Relaxed structures: Fm-3m GdSb(100) on P-3m1 HfS2(0001)

3 cells of GdSb(100) on 5 of HfS2(0001), with [001] along [1-100]; the film is strained by +0.9% and −2.9% in the plane and +0.5% along its normal. The learned potential PET-MAD placed the film on the substrate, for up to three pairs of terminations. DFT then relaxed up to 6 Å on each side of the interface, with the rest of the substrate held and the rest of the film rigid, and the same atoms of each slab alone.

The interface (12 Gd, 20 Hf, 40 S and 12 Sb atoms), relaxed in r2SCAN+rVV10:
84
Lattice="0 6.287 0 -9.0746 -3.1435 0 0 0 46.08" pbc="T T F"
S -7.261 -2.104 6.547
S -5.446 1.04 6.547
S -1.817 1.04 6.547
S -3.631 4.183 6.547
S -0.002 4.183 6.547
Hf -7.265 -0.014 7.983
Hf -3.635 -0.014 7.983
Hf -5.45 3.13 7.983
Hf -1.82 3.13 7.983
Hf -0.005 6.273 7.983
S -5.448 -1.055 9.417
S -7.263 2.088 9.417
S -3.633 2.088 9.417
S -0.003 2.088 9.417
S -1.818 5.232 9.417
S -7.26 -2.096 12.428
S -5.445 1.048 12.428
S -1.815 1.048 12.428
S -3.63 4.191 12.428
S 0 4.191 12.428
Hf -7.26 0 13.864
Hf -3.63 0 13.864
Hf 0 0 13.864
Hf -5.445 3.144 13.864
Hf -1.815 3.143 13.864
S -5.445 -1.048 15.3
S -7.26 2.096 15.3
S -3.63 2.096 15.3
S 0 2.096 15.3
S -1.815 5.239 15.3
S -7.26 -2.096 18.314
S -5.445 1.048 18.314
S -1.815 1.048 18.314
S -3.63 4.191 18.314
S 0 4.191 18.314
Hf -7.26 0 19.749
Hf -3.63 0 19.749
Hf 0 0 19.749
Hf -5.445 3.144 19.749
Hf -1.815 3.143 19.749
S -5.445 -1.048 21.185
S -7.26 2.096 21.185
S -3.63 2.096 21.185
S 0 2.096 21.185
S -1.815 5.239 21.185
S -9.034 1.03 24.08
S -1.876 1.03 24.085
S -7.188 -2.107 24.189
S -5.451 1.07 24.241
S -3.717 4.181 24.195
Hf -0.027 0.014 25.476
Hf -1.801 3.157 25.482
Hf -7.294 -0.005 25.601
Hf -3.61 -0.005 25.609
Hf -5.452 3.125 25.71
S -0.049 2.08 26.939
S -1.772 5.224 26.945
S -7.364 2.089 27.095
S -3.539 2.091 27.103
S -5.454 -1.031 27.16
Sb -8.507 -1.227 30.146
Gd -8.481 1.929 30.14
Gd -2.487 1.928 30.144
Sb -2.459 5.058 30.149
Gd -5.482 -1.222 30.16
Sb -5.483 1.908 30.19
Gd -8.509 -1.231 33.252
Sb -5.484 -1.235 33.3
Sb -8.511 1.913 33.279
Gd -5.484 1.907 33.256
Sb -2.457 1.912 33.282
Gd -2.46 5.055 33.252
Sb -8.51 -1.23 36.347
Sb -5.485 1.913 36.347
Sb -2.461 5.057 36.347
Gd -5.486 -1.233 36.43
Gd -8.51 1.911 36.43
Gd -2.461 1.911 36.43
Gd -8.513 -1.233 39.338
Gd -5.488 1.91 39.338
Gd -2.463 5.054 39.338
Sb -5.487 -1.231 39.599
Sb -8.512 1.913 39.599
Sb -2.462 1.913 39.599

The strained slab of Fm-3m GdSb(100) alone (12 Gd and 12 Sb atoms), relaxed in r2SCAN+rVV10:
24
Lattice="0 6.287 0 -9.0746 -3.1435 0 0 0 23.04" pbc="T T F"
Sb -8.516 -1.248 6.739
Sb -5.491 1.895 6.739
Sb -2.466 5.039 6.739
Gd -5.491 -1.248 6.965
Gd -8.516 1.895 6.965
Gd -2.466 1.895 6.965
Gd -8.516 -1.25 9.915
Gd -5.491 1.894 9.915
Gd -2.466 5.037 9.915
Sb -5.491 -1.25 9.994
Sb -8.516 1.894 9.994
Sb -2.466 1.894 9.994
Sb -8.516 -1.25 13.024
Sb -5.491 1.893 13.024
Sb -2.466 5.037 13.024
Gd -5.491 -1.252 13.107
Gd -8.516 1.891 13.107
Gd -2.466 1.891 13.107
Gd -8.519 -1.253 16.015
Gd -5.494 1.891 16.015
Gd -2.469 5.034 16.015
Sb -5.493 -1.25 16.276
Sb -8.517 1.893 16.276
Sb -2.468 1.893 16.276
